Relaxed surfaces of HfTi3N4 (P63/mmc)

Miller indices refer to the conventional cell with roughly a = 3.0 Å, c = 40.1 Å. A slab's termination, or an adsorbate's site, needn't be the most stable one. Unless it was free, the lattice is the bulk crystal's, which may come from another functional.

A (1 0 -1 11) slab (20 Hf, 80 N and 60 Ti atoms), relaxed in r2SCAN with the first 49 atoms held:
160
Lattice="3.0431 0 0 1.5216 49.5038 0 0 0 25.7373" pbc="T T F"
N 3.043 31.598 10.91
N 1.522 0.317 11.07
Hf 3.043 4.891 11.124
Ti 1.522 36.355 11.096
N 3.043 40.856 11.097
Ti 1.522 45.351 11.093
N 3.043 2.789 11.773
N 1.522 34.369 11.828
Ti 3.043 38.859 11.822
N 1.522 43.33 11.8
Ti 3.043 47.802 11.779
Ti 3.043 0.802 12.505
Hf 1.522 32.266 12.477
N 3.043 36.841 12.531
Ti 1.522 41.31 12.508
N 3.043 45.805 12.504
N 1.522 5.56 12.691
Hf 3.043 7.257 12.833
Ti 3.043 22.278 12.848
N 1.522 26.769 12.841
N 1.522 8.845 12.897
Ti 3.043 10.317 12.877
N 1.522 11.831 12.887
Ti 3.043 13.336 12.89
N 1.522 14.818 12.877
Ti 3.043 16.301 12.864
N 1.522 17.807 12.869
Ti 3.043 19.313 12.873
N 1.522 20.796 12.86
N 1.522 23.782 12.851
Ti 3.043 25.297 12.861
Hf 3.043 28.357 12.904
N 1.522 30.054 13.047
Ti 3.043 34.812 13.233
N 1.522 39.313 13.233
Ti 3.043 43.808 13.229
N 1.522 48.277 13.207
Hf 1.522 3.348 13.26
N 1.522 1.245 13.909
N 3.043 41.787 13.937
Ti 1.522 46.258 13.916
N 3.043 32.825 13.965
Ti 1.522 37.316 13.958
Hf 3.043 30.723 14.613
Ti 3.043 39.767 14.645
N 1.522 44.261 14.641
Ti 3.043 48.762 14.641
N 1.522 35.297 14.667
N 3.043 4.016 14.827
N 3.043 5.714 7.636
Ti 3.043 41.693 7.8
N 1.522 46.17 7.761
Hf 1.522 35.247 8.099
Ti 3.043 3.91 8.447
N 3.043 39.858 8.375
Ti 1.522 44.404 8.354
N 1.522 8.833 8.473
Hf 3.043 10.361 8.524
N 1.522 11.94 8.486
N 1.522 29.917 8.46
N 3.043 48.783 8.45
Hf 1.522 6.635 8.589
N 1.522 14.891 8.596
N 1.522 17.86 8.607
N 1.522 20.83 8.595
N 1.522 23.841 8.59
N 1.522 26.825 8.591
Hf 3.043 31.47 8.643
Ti 3.043 28.384 8.716
Ti 3.043 46.891 8.724
Ti 3.043 13.436 8.751
Ti 3.043 16.364 8.769
Ti 3.043 19.339 8.762
Ti 3.043 22.33 8.753
Ti 3.043 25.319 8.75
N 1.522 33.224 8.8
N 1.522 42.286 8.96
N 3.043 1.944 9.058
Ti 3.043 37.938 9.058
Ti 1.522 49.417 9.422
N 1.522 4.42 9.645
N 3.043 35.879 9.621
Ti 1.522 40.303 9.712
N 3.043 44.807 9.692
Hf 3.043 33.834 10.32
Ti 1.522 2.28 10.373
N 1.522 38.327 10.401
Ti 3.043 42.795 10.383
N 1.522 47.325 10.396
N 3.043 7.112 10.502
Hf 1.522 8.772 10.664
N 3.043 10.365 10.654
Ti 1.522 11.864 10.743
Ti 1.522 20.83 10.745
Ti 1.522 23.797 10.747
N 3.043 25.319 10.733
Ti 1.522 26.845 10.742
N 3.043 28.322 10.715
N 3.043 13.362 10.758
Ti 1.522 14.846 10.763
N 3.043 16.34 10.763
Ti 1.522 17.831 10.767
N 3.043 19.329 10.754
N 3.043 22.316 10.751
Hf 1.522 29.923 10.757
Hf 1.522 5.692 14.98
N 3.043 7.292 15.023
Ti 1.522 8.768 14.996
N 3.043 10.295 15.005
Ti 1.522 11.818 14.99
N 3.043 13.298 14.986
Ti 1.522 14.783 14.992
N 3.043 16.285 14.983
Ti 1.522 17.783 14.971
N 3.043 19.274 14.974
Ti 1.522 20.768 14.974
N 3.043 22.252 14.98
Ti 1.522 23.75 14.994
N 3.043 25.25 15.084
Hf 1.522 26.843 15.074
N 3.043 28.502 15.236
Ti 1.522 33.325 15.35
Ti 1.522 42.3 15.348
N 3.043 46.781 15.341
Hf 3.043 1.779 15.415
N 3.043 37.781 15.357
Ti 3.043 44.786 16.048
N 1.522 31.192 16.094
N 1.522 40.293 16.076
N 1.522 49.23 16.117
Ti 3.043 35.665 16.347
N 3.043 33.677 16.699
Ti 1.522 38.175 16.68
Ti 1.522 47.157 16.693
N 3.043 42.796 16.788
N 1.522 2.387 16.938
Ti 3.043 7.23 17.022
Ti 3.043 10.295 16.987
Ti 3.043 13.283 16.985
Ti 3.043 16.275 16.976
Ti 3.043 19.25 16.968
Ti 3.043 22.177 16.986
Hf 3.043 4.141 17.091
N 1.522 8.788 17.146
N 1.522 11.773 17.148
N 1.522 14.784 17.143
N 1.522 17.753 17.131
N 1.522 20.723 17.141
Hf 1.522 28.979 17.15
Hf 3.043 25.252 17.214
N 1.522 5.696 17.277
N 1.522 23.674 17.251
N 1.522 26.781 17.265
Ti 3.043 31.703 17.29
N 1.522 36.384 17.298
Ti 3.043 40.82 17.325
N 1.522 45.249 17.366
Hf 1.522 0.355 17.627
Ti 1.522 43.415 17.973
N 3.043 29.9 18.103

A (1 0 -1 11) slab (20 Hf, 80 N and 60 Ti atoms), relaxed in r2SCAN with the first 58 atoms held:
160
Lattice="3.0431 0 0 1.5216 49.5038 0 0 0 25.0327" pbc="T T F"
Hf 1.522 8.8 10.697
Ti 1.522 11.861 10.74
N 3.043 16.362 10.741
Ti 1.522 17.844 10.728
N 3.043 19.35 10.732
Ti 1.522 20.856 10.737
N 3.043 22.339 10.724
Ti 1.522 23.821 10.711
N 3.043 25.326 10.714
Ti 1.522 26.84 10.724
N 3.043 28.312 10.704
N 3.043 10.388 10.76
N 3.043 13.375 10.75
Ti 1.522 14.879 10.753
Hf 1.522 29.9 10.768
N 3.043 31.598 10.91
N 1.522 0.317 11.07
Hf 3.043 4.891 11.124
Ti 1.522 36.355 11.096
N 3.043 40.856 11.097
Ti 1.522 45.351 11.093
N 3.043 2.789 11.773
N 1.522 34.369 11.828
Ti 3.043 38.859 11.822
N 1.522 43.33 11.8
Ti 3.043 47.802 11.779
Ti 3.043 0.802 12.505
Hf 1.522 32.266 12.477
N 3.043 36.841 12.531
Ti 1.522 41.31 12.508
N 3.043 45.805 12.504
N 1.522 5.56 12.691
Hf 3.043 7.257 12.833
Ti 3.043 22.278 12.848
N 1.522 26.769 12.841
N 1.522 8.845 12.897
Ti 3.043 10.317 12.877
N 1.522 11.831 12.887
Ti 3.043 13.336 12.89
N 1.522 14.818 12.877
Ti 3.043 16.301 12.864
N 1.522 17.807 12.869
Ti 3.043 19.313 12.873
N 1.522 20.796 12.86
N 1.522 23.782 12.851
Ti 3.043 25.297 12.861
Hf 3.043 28.357 12.904
N 1.522 30.054 13.047
Ti 3.043 34.812 13.233
N 1.522 39.313 13.233
Ti 3.043 43.808 13.229
N 1.522 48.277 13.207
Hf 1.522 3.348 13.26
N 1.522 1.245 13.909
N 3.043 41.787 13.937
Ti 1.522 46.258 13.916
N 3.043 32.825 13.965
Ti 1.522 37.316 13.958
N 3.043 5.806 7.645
N 1.522 37.345 7.688
N 1.522 46.216 7.736
Ti 1.522 1.276 7.772
Ti 3.043 41.771 7.798
Hf 1.522 35.372 8.039
Ti 3.043 4.002 8.275
Ti 1.522 44.426 8.34
N 3.043 39.947 8.387
N 3.043 48.931 8.355
N 1.522 8.86 8.502
N 1.522 11.958 8.501
N 1.522 29.913 8.482
Hf 1.522 6.692 8.634
Hf 3.043 10.38 8.583
N 1.522 14.902 8.59
N 1.522 17.879 8.583
N 1.522 20.847 8.583
N 1.522 23.853 8.56
N 1.522 26.834 8.573
Ti 3.043 16.377 8.747
Ti 3.043 19.358 8.742
Ti 3.043 22.348 8.73
Ti 3.043 25.327 8.724
Ti 3.043 28.372 8.708
Hf 3.043 31.49 8.651
Ti 3.043 37.966 8.707
Ti 3.043 46.912 8.708
Ti 3.043 13.445 8.752
N 3.043 1.824 8.943
N 1.522 33.13 8.872
N 1.522 42.319 8.977
N 1.522 4.429 9.628
N 3.043 35.849 9.598
Ti 1.522 40.324 9.743
N 3.043 44.839 9.67
Ti 1.522 49.299 9.693
Ti 1.522 2.298 10.346
Hf 3.043 33.816 10.317
N 1.522 38.339 10.381
Ti 3.043 42.817 10.381
N 1.522 47.329 10.355
N 3.043 7.125 10.516
N 1.522 44.29 14.645
Hf 3.043 30.653 14.703
N 1.522 35.295 14.691
Ti 3.043 39.835 14.665
Ti 3.043 48.793 14.696
N 3.043 4.017 14.915
Hf 1.522 5.697 14.986
N 3.043 7.295 15.03
Ti 1.522 8.77 15.005
N 3.043 10.297 15.015
Ti 1.522 11.818 14.996
N 3.043 13.299 14.985
Ti 1.522 14.785 14.988
N 3.043 16.287 14.981
Ti 1.522 17.787 14.97
N 3.043 19.275 14.97
Ti 1.522 20.763 14.969
N 3.043 22.251 14.979
Ti 1.522 23.751 14.995
N 3.043 25.232 15.071
Hf 1.522 26.805 15.059
N 3.043 28.49 15.241
Ti 1.522 42.322 15.299
N 3.043 46.777 15.35
Hf 3.043 1.806 15.41
Ti 1.522 33.289 15.352
N 3.043 37.8 15.36
N 1.522 40.326 16.064
N 1.522 49.262 16.122
N 1.522 31.201 16.163
Ti 3.043 35.678 16.338
Ti 3.043 44.707 16.309
N 3.043 42.707 16.649
N 3.043 33.682 16.713
Ti 1.522 38.194 16.685
Ti 1.522 47.18 16.684
N 1.522 2.404 16.969
Ti 3.043 7.248 17.03
Ti 3.043 10.299 16.995
Ti 3.043 13.289 16.984
Ti 3.043 16.279 16.973
Ti 3.043 19.254 16.965
Ti 3.043 22.181 16.984
Hf 1.522 28.943 16.972
Hf 3.043 4.145 17.124
N 1.522 14.788 17.14
N 1.522 17.756 17.129
N 1.522 20.727 17.138
N 1.522 8.794 17.156
N 1.522 11.78 17.15
N 1.522 23.679 17.25
Hf 3.043 25.259 17.213
Ti 3.043 40.882 17.239
N 1.522 5.703 17.279
N 1.522 26.804 17.272
Ti 3.043 31.831 17.327
N 1.522 36.409 17.294
N 1.522 45.378 17.281
Hf 1.522 0.382 17.628

A (0001) slab (8 Hf, 32 N and 24 Ti atoms), relaxed in r2SCAN:
64
Lattice="3.0431 0 0 0 5.2709 0 0 0 55.1276" pbc="T T F"
N 1.522 0.83 7.827
Hf 0 1.755 8.776
Hf 1.522 4.443 8.941
N 0 0.022 10.269
N 1.522 2.618 10.281
Ti 1.522 0.897 11.474
Ti 0 3.484 11.516
N 0 1.758 12.703
N 1.522 4.392 12.688
Ti 0 0 13.897
Ti 1.522 2.638 13.913
N 1.522 0.876 15.117
N 0 3.515 15.113
Ti 0 1.759 16.314
Ti 1.522 4.39 16.319
N 0 0 17.529
N 1.522 2.635 17.529
Ti 1.522 0.88 18.745
Ti 0 3.513 18.749
N 0 1.756 19.95
N 1.522 4.393 19.948
Ti 0 0 21.147
Ti 1.522 2.634 21.145
N 1.522 0.879 22.364
N 0 3.514 22.363
Ti 0 1.758 23.594
Ti 1.522 4.393 23.597
N 0 0 24.78
N 1.522 2.636 24.78
Hf 1.522 0.879 26.105
Hf 0 3.514 26.106
N 0 1.758 27.564
N 1.522 4.393 27.564
Hf 1.522 0.879 29.022
Hf 0 3.514 29.023
N 0 0.001 30.348
N 1.522 2.636 30.348
Ti 0 1.758 31.531
Ti 1.522 4.393 31.533
N 1.522 0.878 32.765
N 0 3.515 32.763
Ti 1.522 2.635 33.981
Ti 0 5.27 33.982
N 0 1.758 35.179
N 1.522 4.392 35.178
Ti 1.522 0.878 36.379
Ti 0 3.515 36.383
N 0 0 37.598
N 1.522 2.635 37.598
Ti 0 1.754 38.809
Ti 1.522 4.394 38.814
N 1.522 0.879 40.015
N 0 3.512 40.011
Ti 0 0.003 41.215
Ti 1.522 2.636 41.23
N 0 1.757 42.44
N 1.522 4.394 42.425
Ti 1.522 0.848 43.612
Ti 0 3.532 43.653
N 0 5.253 44.846
N 1.522 2.658 44.859
Hf 0 1.808 46.186
Hf 1.522 4.39 46.351
N 0 3.466 47.3

A (0001) slab with H added as an adsorbate (1 H, 16 Hf, 64 N and 48 Ti atoms), relaxed in r2SCAN with the first 66 atoms held:
129
Lattice="3.0431 5.2709 0 -3.0431 5.2709 0 0 0 55.1276" pbc="T T F"
N -1.522 6.101 6.577
N 1.522 6.101 6.577
Hf 0 1.755 7.526
Hf 0 7.025 7.526
Hf -1.522 4.443 7.691
Hf 1.522 4.443 7.691
N 0 0.022 9.019
N 0 5.293 9.019
N -1.522 7.889 9.031
N 1.522 7.889 9.031
Ti -1.522 6.168 10.224
Ti 1.522 6.168 10.224
Ti 0 3.484 10.266
Ti 0 8.755 10.266
N -1.522 4.392 11.438
N 1.522 4.392 11.438
N 0 1.758 11.453
N 0 7.029 11.453
Ti 0 0 12.647
Ti 0 5.271 12.647
Ti -1.522 2.638 12.663
Ti 1.522 2.638 12.663
N 0 3.515 13.863
N -1.522 6.147 13.867
N 1.522 6.147 13.867
N 0 8.785 13.863
Ti 0 1.759 15.064
Ti -1.522 4.39 15.069
Ti 1.522 4.39 15.069
Ti 0 7.029 15.064
N 0 0 16.279
N -1.522 2.635 16.279
N 1.522 2.635 16.279
N 0 5.271 16.279
Ti 0 3.513 17.499
Ti -1.522 6.151 17.495
Ti 1.522 6.151 17.495
Ti 0 8.784 17.499
N 0 1.756 18.7
N -1.522 4.393 18.698
N 1.522 4.393 18.698
N 0 7.027 18.7
Ti 0 0 19.897
Ti 0 5.271 19.897
Ti -1.522 7.905 19.895
Ti 1.522 7.905 19.895
N 0 3.514 21.113
N -1.522 6.15 21.114
N 1.522 6.15 21.114
N 0 8.785 21.113
Ti 0 1.758 22.344
Ti -1.522 4.393 22.347
Ti 1.522 4.393 22.347
Ti 0 7.028 22.344
N 0 0 23.53
N -1.522 2.636 23.53
N 1.522 2.636 23.53
N 0 5.271 23.53
Hf 0 3.514 24.856
Hf -1.522 6.15 24.855
Hf 1.522 6.15 24.855
Hf 0 8.785 24.856
N 0 1.758 26.314
N -1.522 4.393 26.314
N 1.522 4.393 26.314
N 0 7.028 26.314
Hf 0 3.514 27.772
Hf -1.522 6.151 27.77
Hf 1.522 6.151 27.77
Hf 0 8.785 27.772
N 0 0.001 29.098
N -1.522 2.638 29.099
N 1.522 2.637 29.098
N 0 5.271 29.098
Ti 0 1.759 30.28
Ti -1.522 4.394 30.288
Ti 1.522 4.394 30.288
Ti 0 7.03 30.28
N -0.001 3.515 31.516
N -1.522 6.15 31.517
N 1.522 6.15 31.518
N 0.001 8.786 31.516
Ti 0 -0.001 32.738
Ti -1.522 2.636 32.731
Ti 1.522 2.636 32.733
Ti 0 5.27 32.738
N 0 1.76 33.936
N -1.522 4.393 33.933
N 1.522 4.393 33.934
N 0 7.031 33.936
Ti 0 3.52 35.141
Ti -1.522 6.151 35.137
Ti 1.522 6.15 35.138
Ti 0 8.79 35.141
N 0.001 0.001 36.357
N -1.522 2.637 36.357
N 1.522 2.637 36.355
N -0.001 5.272 36.357
Ti -0.002 1.753 37.567
Ti -1.522 4.392 37.567
Ti 1.522 4.395 37.575
Ti 0.002 7.024 37.567
N -0.001 3.515 38.773
N -1.522 6.154 38.777
N 1.522 6.155 38.778
N 0.001 8.785 38.773
Ti -0.005 0.01 39.98
Ti -1.522 2.642 39.989
Ti 1.522 2.652 40.009
Ti 0.005 5.28 39.98
N 0.001 1.76 41.201
N -1.522 4.395 41.188
N 1.522 4.392 41.188
N -0.001 7.031 41.201
Ti 0 3.528 42.421
Ti -1.522 6.12 42.374
Ti 1.522 6.113 42.36
Ti 0 8.799 42.421
N -1.522 2.673 43.633
N 1.522 2.65 43.623
N -3.03 5.258 43.629
N -0.013 5.258 43.629
Hf -0.025 1.808 44.921
Hf 0.025 7.079 44.921
Hf -1.522 4.373 45.112
Hf 1.522 4.376 45.112
H -1.522 6.182 45.947
N 0.001 3.455 46.063
N -0.001 8.726 46.063

A (0001) slab with H added as an adsorbate (1 H, 16 Hf, 64 N and 48 Ti atoms), relaxed in r2SCAN with the first 66 atoms held:
129
Lattice="3.0431 5.2709 0 -3.0431 5.2709 0 0 0 55.1276" pbc="T T F"
N -1.522 6.101 6.577
N 1.522 6.101 6.577
Hf 0 1.755 7.526
Hf 0 7.025 7.526
Hf -1.522 4.443 7.691
Hf 1.522 4.443 7.691
N 0 0.022 9.019
N 0 5.293 9.019
N -1.522 7.889 9.031
N 1.522 7.889 9.031
Ti -1.522 6.168 10.224
Ti 1.522 6.168 10.224
Ti 0 3.484 10.266
Ti 0 8.755 10.266
N -1.522 4.392 11.438
N 1.522 4.392 11.438
N 0 1.758 11.453
N 0 7.029 11.453
Ti 0 0 12.647
Ti 0 5.271 12.647
Ti -1.522 2.638 12.663
Ti 1.522 2.638 12.663
N 0 3.515 13.863
N -1.522 6.147 13.867
N 1.522 6.147 13.867
N 0 8.785 13.863
Ti 0 1.759 15.064
Ti -1.522 4.39 15.069
Ti 1.522 4.39 15.069
Ti 0 7.029 15.064
N 0 0 16.279
N -1.522 2.635 16.279
N 1.522 2.635 16.279
N 0 5.271 16.279
Ti 0 3.513 17.499
Ti -1.522 6.151 17.495
Ti 1.522 6.151 17.495
Ti 0 8.784 17.499
N 0 1.756 18.7
N -1.522 4.393 18.698
N 1.522 4.393 18.698
N 0 7.027 18.7
Ti 0 0 19.897
Ti 0 5.271 19.897
Ti -1.522 7.905 19.895
Ti 1.522 7.905 19.895
N 0 3.514 21.113
N -1.522 6.15 21.114
N 1.522 6.15 21.114
N 0 8.785 21.113
Ti 0 1.758 22.344
Ti -1.522 4.393 22.347
Ti 1.522 4.393 22.347
Ti 0 7.028 22.344
N 0 0 23.53
N -1.522 2.636 23.53
N 1.522 2.636 23.53
N 0 5.271 23.53
Hf 0 3.514 24.856
Hf -1.522 6.15 24.855
Hf 1.522 6.15 24.855
Hf 0 8.785 24.856
N 0 1.758 26.314
N -1.522 4.393 26.314
N 1.522 4.393 26.314
N 0 7.028 26.314
Hf 0 3.515 27.772
Hf -1.522 6.151 27.771
Hf 1.522 6.151 27.771
Hf 0 8.786 27.772
N 0 0 29.097
N -1.522 2.637 29.097
N 1.522 2.637 29.097
N 0 5.271 29.097
Ti 0 1.758 30.278
Ti -1.522 4.394 30.285
Ti 1.522 4.394 30.285
Ti 0 7.029 30.28
N 0 3.515 31.514
N -1.522 6.15 31.516
N 1.522 6.15 31.516
N 0 8.786 31.513
Ti 0 0 32.736
Ti -1.522 2.636 32.734
Ti 1.522 2.636 32.734
Ti 0 5.271 32.738
N 0 1.758 33.934
N -1.522 4.392 33.931
N 1.522 4.392 33.931
N 0 7.029 33.933
Ti 0 3.516 35.132
Ti -1.521 6.148 35.13
Ti 1.521 6.148 35.13
Ti 0 8.786 35.133
N 0 0 36.353
N -1.521 2.636 36.352
N 1.521 2.636 36.352
N 0 5.271 36.352
Ti 0 1.757 37.57
Ti -1.521 4.398 37.574
Ti 1.521 4.398 37.574
Ti 0 7.026 37.575
N 0 3.511 38.77
N -1.522 6.151 38.773
N 1.522 6.151 38.773
N 0 8.782 38.77
Ti 0 0.001 39.957
Ti 0 5.271 39.958
Ti -1.521 7.901 39.981
Ti 1.521 7.901 39.981
N 0 1.756 41.196
N -1.522 4.395 41.185
N 1.522 4.395 41.185
N 0 7.026 41.191
Ti 0 3.534 42.427
Ti -1.52 6.121 42.383
Ti 1.52 6.121 42.383
Ti 0 8.802 42.437
N -1.53 2.669 43.614
N 1.53 2.669 43.614
N 0 5.246 43.617
N 0 10.52 43.605
Hf 0 1.789 44.876
Hf 0 7.081 44.945
Hf -1.545 4.413 45.066
Hf 1.545 4.413 45.066
N 0 8.748 46.075
N 0 3.429 46.184
H 0 3.357 47.196

A (0001) slab with S added as an adsorbate (16 Hf, 64 N, 1 S and 48 Ti atoms), relaxed in r2SCAN with the first 66 atoms held:
129
Lattice="3.0431 5.2709 0 -3.0431 5.2709 0 0 0 55.1276" pbc="T T F"
N -1.522 6.101 6.577
N 1.522 6.101 6.577
Hf 0 1.755 7.526
Hf 0 7.025 7.526
Hf -1.522 4.443 7.691
Hf 1.522 4.443 7.691
N 0 0.022 9.019
N 0 5.293 9.019
N -1.522 7.889 9.031
N 1.522 7.889 9.031
Ti -1.522 6.168 10.224
Ti 1.522 6.168 10.224
Ti 0 3.484 10.266
Ti 0 8.755 10.266
N -1.522 4.392 11.438
N 1.522 4.392 11.438
N 0 1.758 11.453
N 0 7.029 11.453
Ti 0 0 12.647
Ti 0 5.271 12.647
Ti -1.522 2.638 12.663
Ti 1.522 2.638 12.663
N 0 3.515 13.863
N -1.522 6.147 13.867
N 1.522 6.147 13.867
N 0 8.785 13.863
Ti 0 1.759 15.064
Ti -1.522 4.39 15.069
Ti 1.522 4.39 15.069
Ti 0 7.029 15.064
N 0 0 16.279
N -1.522 2.635 16.279
N 1.522 2.635 16.279
N 0 5.271 16.279
Ti 0 3.513 17.499
Ti -1.522 6.151 17.495
Ti 1.522 6.151 17.495
Ti 0 8.784 17.499
N 0 1.756 18.7
N -1.522 4.393 18.698
N 1.522 4.393 18.698
N 0 7.027 18.7
Ti 0 0 19.897
Ti 0 5.271 19.897
Ti -1.522 7.905 19.895
Ti 1.522 7.905 19.895
N 0 3.514 21.113
N -1.522 6.15 21.114
N 1.522 6.15 21.114
N 0 8.785 21.113
Ti 0 1.758 22.344
Ti -1.522 4.393 22.347
Ti 1.522 4.393 22.347
Ti 0 7.028 22.344
N 0 0 23.53
N -1.522 2.636 23.53
N 1.522 2.636 23.53
N 0 5.271 23.53
Hf 0 3.514 24.856
Hf -1.522 6.15 24.855
Hf 1.522 6.15 24.855
Hf 0 8.785 24.856
N 0 1.758 26.314
N -1.522 4.393 26.314
N 1.522 4.393 26.314
N 0 7.028 26.314
Hf 0 3.515 27.771
Hf -1.522 6.151 27.769
Hf 1.522 6.151 27.769
Hf 0 8.786 27.771
N 0.001 0.002 29.097
N -1.522 2.638 29.097
N 1.522 2.637 29.097
N -0.001 5.272 29.097
Ti 0 1.76 30.282
Ti -1.522 4.394 30.289
Ti 1.522 4.395 30.287
Ti 0 7.031 30.282
N 0 3.516 31.515
N -1.522 6.152 31.515
N 1.522 6.152 31.517
N 0 8.787 31.515
Ti 0 0.001 32.734
Ti -1.522 2.638 32.73
Ti 1.522 2.638 32.729
Ti 0 5.272 32.734
N 0 1.761 33.934
N -1.522 4.395 33.932
N 1.522 4.395 33.934
N 0 7.031 33.934
Ti 0 3.52 35.141
Ti -1.522 6.153 35.139
Ti 1.522 6.153 35.138
Ti 0 8.791 35.141
N 0.001 0.003 36.355
N -1.522 2.64 36.354
N 1.522 2.638 36.354
N -0.001 5.274 36.355
Ti -0.003 1.756 37.564
Ti -1.522 4.394 37.569
Ti 1.522 4.396 37.57
Ti 0.003 7.027 37.564
N 0.001 3.517 38.77
N -1.522 6.154 38.773
N 1.522 6.155 38.774
N -0.001 8.788 38.77
Ti -0.006 0.011 39.987
Ti -1.522 2.645 39.982
Ti 1.522 2.647 40.003
Ti 0.006 5.281 39.987
N 0.002 1.762 41.199
N -1.522 4.397 41.184
N 1.522 4.395 41.191
N -0.002 7.033 41.199
Ti -0.014 3.523 42.404
Ti -1.522 6.121 42.396
Ti 1.522 6.142 42.355
Ti 0.014 8.794 42.404
N -1.522 2.65 43.611
N 1.522 2.647 43.626
N -3.022 5.273 43.609
N -0.022 5.273 43.609
Hf -0.011 1.804 44.989
Hf 0.011 7.075 44.989
Hf 1.522 4.379 45.054
Hf -1.522 4.383 45.155
N 0.026 3.487 46.02
N -0.026 8.758 46.02
S -1.522 6.199 46.77
